Relaxed structures: P-3m1 Ni2In3(01-11) on F-43m YNiBi(110)

2 cells of Ni2In3(01-11) on 2 of YNiBi(110), with [2-1-10] along [1-10]; the film is strained by +3.8% and −0.9% in the plane and −0.8% along its normal. The learned potential PET-MAD placed the film on the substrate, for up to three pairs of terminations. DFT then relaxed up to 6 Å on each side of the interface, with the rest of the substrate held and the rest of the film rigid, and the same atoms of each slab alone.

The interface (20 Bi, 24 In, 36 Ni and 20 Y atoms), relaxed in r2SCAN+rVV10:
100
Lattice="4.5449 0 0 0 12.855 0 0 0 48" pbc="T T F"
Bi 2.272 0.04 7.374
Bi 2.272 6.468 7.374
Y 2.27 3.206 7.545
Y 2.27 9.633 7.545
Ni 4.541 1.529 7.699
Ni 4.541 7.956 7.699
Bi 4.542 3.231 9.782
Ni 2.272 4.821 9.751
Y 4.544 6.426 9.761
Bi 4.542 9.659 9.782
Ni 2.272 11.249 9.751
Y 4.544 12.854 9.761
Bi 2.272 0 12.059
Ni 0 1.607 12.059
Y 2.272 3.214 12.059
Bi 2.272 6.427 12.059
Ni 0 8.034 12.059
Y 2.272 9.641 12.059
Y 0 0 14.331
Bi 0 3.214 14.331
Ni 2.272 4.821 14.331
Y 0 6.427 14.331
Bi 0 9.641 14.331
Ni 2.272 11.248 14.331
Bi 2.272 0 16.604
Ni 0 1.607 16.604
Y 2.272 3.214 16.604
Bi 2.272 6.427 16.604
Ni 0 8.034 16.604
Y 2.272 9.641 16.604
Y 0 0 18.876
Bi 0 3.214 18.876
Ni 2.272 4.821 18.876
Y 0 6.427 18.876
Bi 0 9.641 18.876
Ni 2.272 11.248 18.876
Bi 2.272 0 21.149
Ni 0 1.607 21.149
Y 2.272 3.214 21.149
Bi 2.272 6.427 21.149
Ni 0 8.034 21.149
Y 2.272 9.641 21.149
Bi 4.503 3.208 23.395
Ni 2.233 4.83 23.42
Bi 0.043 9.636 23.395
Ni 2.312 11.257 23.421
Y 0.032 12.851 23.45
Y 4.514 6.423 23.451
Y 2.171 3.224 25.625
Y 2.376 9.652 25.625
Ni 4.533 1.58 25.66
Ni 0.015 8.008 25.66
Bi 2.353 0.009 25.78
Bi 2.193 6.436 25.781
Bi 4.332 3.398 27.732
Bi 0.216 9.826 27.733
Ni 2.053 4.855 28.11
Ni 2.496 11.285 28.111
Y 0.293 0.162 28.185
Y 4.253 6.589 28.187
In 1.438 2.785 30.009
In 3.117 9.211 30.012
Ni 3.578 4.416 30.205
Ni 0.981 10.844 30.206
In 1.38 5.748 30.63
In 3.181 12.171 30.635
Ni 0.94 0.514 31.193
Ni 3.621 6.94 31.195
In 3.589 2.224 31.74
In 0.967 8.654 31.742
In 3.477 4.93 32.831
In 1.084 11.36 32.833
Ni 3.397 0.096 33.179
Ni 1.163 6.523 33.178
In 1.184 1.39 33.758
In 3.376 7.816 33.759
Ni 3.456 2.727 34.352
Ni 1.104 9.155 34.352
In 1.186 4.348 34.68
In 3.375 10.775 34.681
In 3.416 0.652 35.868
In 1.143 7.079 35.868
Ni 1.145 2.267 36.213
Ni 3.417 8.695 36.213
In 3.417 3.571 36.811
In 1.145 9.998 36.811
Ni 1.146 4.914 37.332
Ni 3.419 11.341 37.332
In 1.142 0.073 37.671
In 3.415 6.501 37.671
In 1.14 2.862 38.896
In 3.413 9.29 38.896
Ni 3.414 4.469 39.286
Ni 1.141 10.896 39.286
In 1.143 5.67 40.005
In 3.415 12.098 40.005
Ni 1.144 0.617 40.186
Ni 3.416 7.045 40.186
In 3.413 2.127 40.631
In 1.141 8.555 40.631

The strained slab of P-3m1 Ni2In3(01-11) alone (24 In and 16 Ni atoms), relaxed in r2SCAN+rVV10:
40
Lattice="4.5449 0 0 0 12.855 0 0 0 24" pbc="T T F"
In 1.144 2.907 6.689
In 3.417 9.335 6.689
Ni 3.418 4.434 7.104
Ni 1.146 10.861 7.104
In 1.145 5.789 7.284
In 3.418 12.217 7.284
Ni 1.145 0.558 7.988
Ni 3.417 6.986 7.988
In 3.417 2.161 8.376
In 1.144 8.589 8.376
In 3.418 4.954 9.605
In 1.145 11.382 9.605
Ni 3.419 0.123 9.941
Ni 1.147 6.551 9.941
In 1.146 1.453 10.457
In 3.418 7.881 10.457
Ni 3.419 2.75 11.069
Ni 1.146 9.178 11.069
In 1.146 4.375 11.418
In 3.418 10.802 11.418
In 3.419 0.679 12.592
In 1.146 7.107 12.592
Ni 1.148 2.295 12.936
Ni 3.421 8.723 12.936
In 3.42 3.599 13.535
In 1.148 10.026 13.535
Ni 1.15 4.941 14.056
Ni 3.422 11.369 14.056
In 1.145 0.101 14.395
In 3.418 6.529 14.395
In 1.144 2.89 15.62
In 3.416 9.318 15.62
Ni 3.417 4.497 16.01
Ni 1.145 10.924 16.01
In 1.146 5.698 16.729
In 3.418 12.126 16.729
Ni 1.147 0.645 16.91
Ni 3.42 7.073 16.91
In 3.417 2.155 17.355
In 1.144 8.583 17.355
